Relaxed structures: SrSnO3/AgNbO3 on KTaO3(001)

Each layer is strained to the substrate's lattice, and an alloy is one ordered cell. In a superlattice, the layers' middles were held while the interfaces relaxed.

A superlattice of the two layers (Ag11Nb11O72Sn13Sr13), relaxed in r2SCAN:
120
Lattice="5.643 0 0 0 5.643 0 0 0 47.987" pbc="T T T"
Sn 2.815 2.796 -0.004
Nb 0.015 5.621 0.021
O 4.093 1.16 0.144
O 4.441 4.038 0.137
Ag 5.586 2.84 1.937
O 0.393 5.627 1.933
Ag 2.795 5.618 1.914
O 2.428 2.794 1.981
O 4.389 1.57 3.633
O 4.096 4.39 3.611
Nb 5.44 0.03 3.869
Nb 2.604 2.802 3.913
O 1.546 1.267 4.169
O 1.271 4.109 4.171
O 5.256 0.018 5.832
O 3.205 2.855 5.833
Ag 2.765 5.598 5.847
Ag 5.598 2.83 5.877
O 1.41 1.412 7.507
O 1.412 4.233 7.507
Nb 0 0 7.775
Nb 2.821 2.821 7.775
O 4.231 1.41 8.044
O 4.233 4.231 8.044
O 0.391 0 9.719
O 2.43 2.822 9.719
Ag 5.622 2.82 9.719
Ag 2.843 5.641 9.719
O 4.231 1.41 11.395
O 4.233 4.231 11.395
Nb 0 0 11.663
Nb 2.821 2.821 11.663
O 1.41 1.412 11.931
O 1.412 4.233 11.931
Ag 2.8 0.002 13.607
O 5.252 0 13.607
Ag 0.021 2.823 13.607
O 3.213 2.821 13.607
O 1.556 1.25 15.265
O 1.265 4.071 15.3
Nb 0.021 0.2 15.542
Nb 2.806 3.015 15.544
O 4.412 1.569 15.8
O 4.056 4.384 15.819
Ag 2.813 0.089 17.451
O 2.472 2.683 17.48
Ag 0.032 2.903 17.476
O 0.347 5.598 17.488
O 4.379 4.027 19.146
O 4.056 1.155 19.284
Nb 5.639 0.125 19.442
Nb 2.859 2.959 19.422
O 1.617 4.355 19.629
O 1.272 1.48 19.728
O 3.17 2.796 21.349
O 5.352 5.424 21.347
Sr 2.807 0.149 21.464
Ag 0.005 2.901 21.521
O 1.199 1.604 23.088
O 1.697 4.488 23.265
Sn 2.824 2.811 23.427
Sn 0.01 5.602 23.425
O 4.003 1.156 23.627
O 4.416 4.034 23.785
O 0.341 0.093 25.472
Sr 5.62 2.653 25.467
O 2.479 2.803 25.474
Sr 2.863 5.48 25.476
O 4.46 3.997 27.244
O 4.013 1.175 27.277
Sn 2.825 2.806 27.52
Sn 0.005 5.634 27.519
O 1.194 1.619 27.809
O 1.64 4.443 27.765
Sr 2.794 0.144 29.561
O 3.166 2.763 29.569
Sr 0.027 2.968 29.566
O 5.304 5.564 29.569
O 1.187 1.633 31.349
O 1.635 4.455 31.349
Sn 0 0 31.615
Sn 2.821 2.821 31.615
O 4.008 1.188 31.88
O 4.456 4.01 31.88
O 0.343 0.063 33.661
Sr 5.615 2.669 33.661
O 2.478 2.884 33.661
Sr 2.85 5.491 33.661
O 4.008 1.188 35.442
O 4.456 4.01 35.442
Sn 0 0 35.708
Sn 2.821 2.821 35.708
O 1.187 1.633 35.974
O 1.635 4.455 35.974
Sr 2.793 0.152 37.754
O 3.165 2.759 37.754
Sr 0.028 2.974 37.754
O 5.3 5.58 37.754
O 1.182 1.629 39.542
O 1.64 4.45 39.541
Sn 2.823 2.812 39.801
Sn 5.642 5.633 39.801
O 4.005 1.174 40.069
O 4.461 3.995 40.069
Sr 2.849 5.472 41.85
O 0.338 0.039 41.851
Sr 5.617 2.651 41.852
O 2.486 2.865 41.851
O 4.007 1.153 43.645
O 4.46 3.978 43.653
Sn 2.821 2.789 43.898
Sn 0.004 5.612 43.898
O 1.187 1.601 44.153
O 1.634 4.422 44.16
Sr 2.813 0.09 45.945
O 3.163 2.727 45.94
Sr 0.022 2.921 45.945
O 5.335 5.568 45.963
O 1.263 1.457 47.629
O 1.505 4.332 47.616
